Relaxed crystal structures

Re5Al3 (P4/mmm), relaxed in r2SCAN:
{"group": "P4/mmm", "cell": {"a": 2.989, "c": 12.737}, "sites": [["Re", "1a", 0, 0, 0], ["Al", "2h", 0.5, 0.5, 0.1231], ["Re", "2g", 0, 0, 0.2534], ["Re", "2h", 0.5, 0.5, 0.3732], ["Al", "1b", 0, 0, 0.5]]}

W5Al3 (P4/mmm), relaxed in r2SCAN:
{"group": "P4/mmm", "cell": {"a": 3.277, "c": 11.468}, "sites": [["W", "1a", 0, 0, 0], ["Al", "2h", 0.5, 0.5, 0.1192], ["W", "2g", 0, 0, 0.2506], ["W", "2h", 0.5, 0.5, 0.3654], ["Al", "1b", 0, 0, 0.5]]}

Ir5Al3 (P4/mmm), relaxed in r2SCAN:
{"group": "P4/mmm", "cell": {"a": 2.918, "c": 12.891}, "sites": [["Ir", "1a", 0, 0, 0], ["Al", "2h", 0.5, 0.5, 0.12], ["Ir", "2g", 0, 0, 0.2324], ["Ir", "2h", 0.5, 0.5, 0.3842], ["Al", "1b", 0, 0, 0.5]]}

Al3B5 (R-3m), relaxed in r2SCAN:
{"group": "R-3m", "cell": {"a": 2.991, "c": 55.597}, "sites": [["Al", "6c", 0, 0, 0.0294], ["Al", "6c", 0, 0, 0.0884], ["Al", "6c", 0, 0, 0.1476], ["B", "6c", 0, 0, 0.2157], ["B", "6c", 0, 0, 0.2746], ["B", "6c", 0, 0, 0.3333], ["B", "6c", 0, 0, 0.3921], ["B", "6c", 0, 0, 0.4511]]}

Os5Al3 (P4/mmm), relaxed in r2SCAN:
{"group": "P4/mmm", "cell": {"a": 2.929, "c": 12.681}, "sites": [["Os", "1a", 0, 0, 0], ["Al", "2h", 0.5, 0.5, 0.1153], ["Os", "2g", 0, 0, 0.2436], ["Os", "2h", 0.5, 0.5, 0.3777], ["Al", "1b", 0, 0, 0.5]]}

Ta5Al3 (P-4m2), relaxed in r2SCAN:
{"group": "P-4m2", "cell": {"a": 3.954, "c": 8.72}, "sites": [["Al", "1a", 0, 0, 0], ["Ta", "1b", 0.5, 0.5, 0], ["Ta", "1c", 0.5, 0.5, 0.5], ["Ta", "1d", 0, 0, 0.5], ["Ta", "2g", 0, 0.5, 0.2427], ["Al", "2g", 0, 0.5, 0.7469]]}

W5Al3 (P-4m2), relaxed in r2SCAN:
{"group": "P-4m2", "cell": {"a": 4.503, "c": 6.082}, "sites": [["Al", "1a", 0, 0, 0], ["W", "1b", 0.5, 0.5, 0], ["W", "1c", 0.5, 0.5, 0.5], ["W", "1d", 0, 0, 0.5], ["W", "2g", 0, 0.5, 0.2556], ["Al", "2g", 0, 0.5, 0.7545]]}

Re5Al3 (P4/nmm), relaxed in r2SCAN:
{"group": "P4/nmm", "origin": 2, "cell": {"a": 3, "c": 25.184}, "sites": [["Al", "2c", 0.25, 0.25, 0.0318], ["Re", "2c", 0.25, 0.25, 0.9103], ["Re", "2c", 0.25, 0.25, 0.1532], ["Al", "2c", 0.25, 0.25, 0.7834], ["Re", "2c", 0.25, 0.25, 0.2808], ["Re", "2c", 0.25, 0.25, 0.6582], ["Al", "2c", 0.25, 0.25, 0.4056], ["Re", "2c", 0.25, 0.25, 0.5305]]}

Al3Te5 (Pnnm), relaxed in r2SCAN:
{"group": "Pnnm", "cell": {"a": 41.393, "b": 6.123, "c": 4.206}, "sites": [["Te", "4g", 0.0202, 0.1808, 0], ["Al", "4g", 0.0705, 0.9408, 0], ["Te", "4g", 0.0688, 0.6666, 0.5], ["Al", "4g", 0.1237, 0.4408, 0.5], ["Te", "4g", 0.1248, 0.1701, 0], ["Te", "4g", 0.173, 0.6918, 0.5], ["Al", "4g", 0.2225, 0.4426, 0.5], ["Te", "4g", 0.2229, 0.1722, 0]]}

Al3Te5 (P-1), relaxed in r2SCAN:
{"group": "P-1", "cell": {"a": 4.193, "b": 7.249, "c": 18.925, "alpha": 84.47, "beta": 85.82, "gamma": 106.02}, "sites": [["Al", "2i", 0.8126, 0.8867, 0.1548], ["Al", "2i", 0.5133, 0.3567, 0.2581], ["Al", "2i", 0.1701, 0.7421, 0.3694], ["Te", "2i", 0.9276, 0.1319, 0.0428], ["Te", "2i", 0.6301, 0.5321, 0.132], ["Te", "2i", 0.3282, 0.9704, 0.2395], ["Te", "2i", 0.9937, 0.3737, 0.3446], ["Te", "2i", 0.681, 0.8143, 0.4405]]}

Al3Te5 (P21/c), relaxed in r2SCAN:
{"group": "P2_1/c", "cell": {"a": 4.189, "b": 38.282, "c": 7.252, "beta": 106.34}, "sites": [["Al", "4e", 0.8915, 0.0759, 0.9374], ["Al", "4e", 0.6451, 0.1264, 0.4414], ["Al", "4e", 0.3546, 0.1811, 0.8638], ["Te", "4e", 0.9498, 0.0211, 0.1457], ["Te", "4e", 0.6993, 0.0646, 0.575], ["Te", "4e", 0.449, 0.1174, 0.0488], ["Te", "4e", 0.168, 0.1687, 0.487], ["Te", "4e", 0.9004, 0.216, 0.9585]]}

Al3Te5 (P21), relaxed in r2SCAN:
{"group": "P2_1", "cell": {"a": 4.191, "b": 38.111, "c": 7.233, "beta": 105.96}, "sites": [["Al", "2a", -0.0003, 0, 0.146], ["Al", "2a", 0.0139, 0.692, 0.8409], ["Al", "2a", 0.2362, 0.2423, 0.655], ["Al", "2a", 0.2892, 0.9453, 0.7231], ["Al", "2a", 0.3033, 0.6363, 0.4191], ["Al", "2a", 0.4614, 0.3944, 0.7804], ["Te", "2a", 0.0416, 0.254, 0.2928], ["Te", "2a", 0.0949, 0.9361, 0.3307], ["Te", "2a", 0.1884, 0.4879, 0.2313], ["Te", "2a", 0.2078, 0.7004, 0.2342], ["Te", "2a", 0.2407, 0.101, 0.6739], ["Te", "2a", 0.2992, 0.2972, 0.8648], ["Te", "2a", 0.345, 0.8833, 0.8567], ["Te", "2a", 0.4026, 0.3393, 0.572], ["Te", "2a", 0.4552, 0.5349, 0.7585], ["Te", "2a", 0.4916, 0.6495, 0.7956]]}

Al3Te5 (P21/c), relaxed in r2SCAN:
{"group": "P2_1/n", "cell": {"a": 41.461, "b": 6.106, "c": 4.205, "beta": 91.31}, "sites": [["Te", "4e", 0.0197, 0.1746, 0.922], ["Al", "4e", 0.0703, 0.9361, 0.9639], ["Te", "4e", 0.0689, 0.6614, 0.4652], ["Al", "4e", 0.1238, 0.4357, 0.4709], ["Te", "4e", 0.1247, 0.1641, 0.9714], ["Te", "4e", 0.1731, 0.6872, 0.483], ["Al", "4e", 0.2225, 0.4373, 0.4937], ["Te", "4e", 0.2229, 0.1663, 0.9939]]}

Al3Te5 (Pmma), relaxed in r2SCAN:
{"group": "Pmma", "cell": {"a": 82.839, "b": 4.188, "c": 6.117}, "sites": [["Al", "4i", 0.0719, 0, 0.4839], ["Al", "4i", 0.1212, 0, 0.4851], ["Al", "4i", 0.2254, 0, 0.4852], ["Al", "4j", 0.0446, 0.5, 0.9857], ["Al", "4j", 0.1486, 0.5, 0.9851], ["Al", "4j", 0.1979, 0.5, 0.9852], ["Te", "2a", 0, 0, 0], ["Te", "2e", 0.25, 0, 0.2347], ["Te", "4i", 0.0443, 0, 0.2592], ["Te", "4i", 0.0966, 0, 0.2345], ["Te", "4i", 0.1486, 0, 0.2567], ["Te", "4i", 0.198, 0, 0.2567], ["Te", "4j", 0.0187, 0.5, 0.7481], ["Te", "4j", 0.0719, 0.5, 0.7568], ["Te", "4j", 0.1213, 0.5, 0.7567], ["Te", "4j", 0.1733, 0.5, 0.7347], ["Te", "4j", 0.2253, 0.5, 0.7567]]}
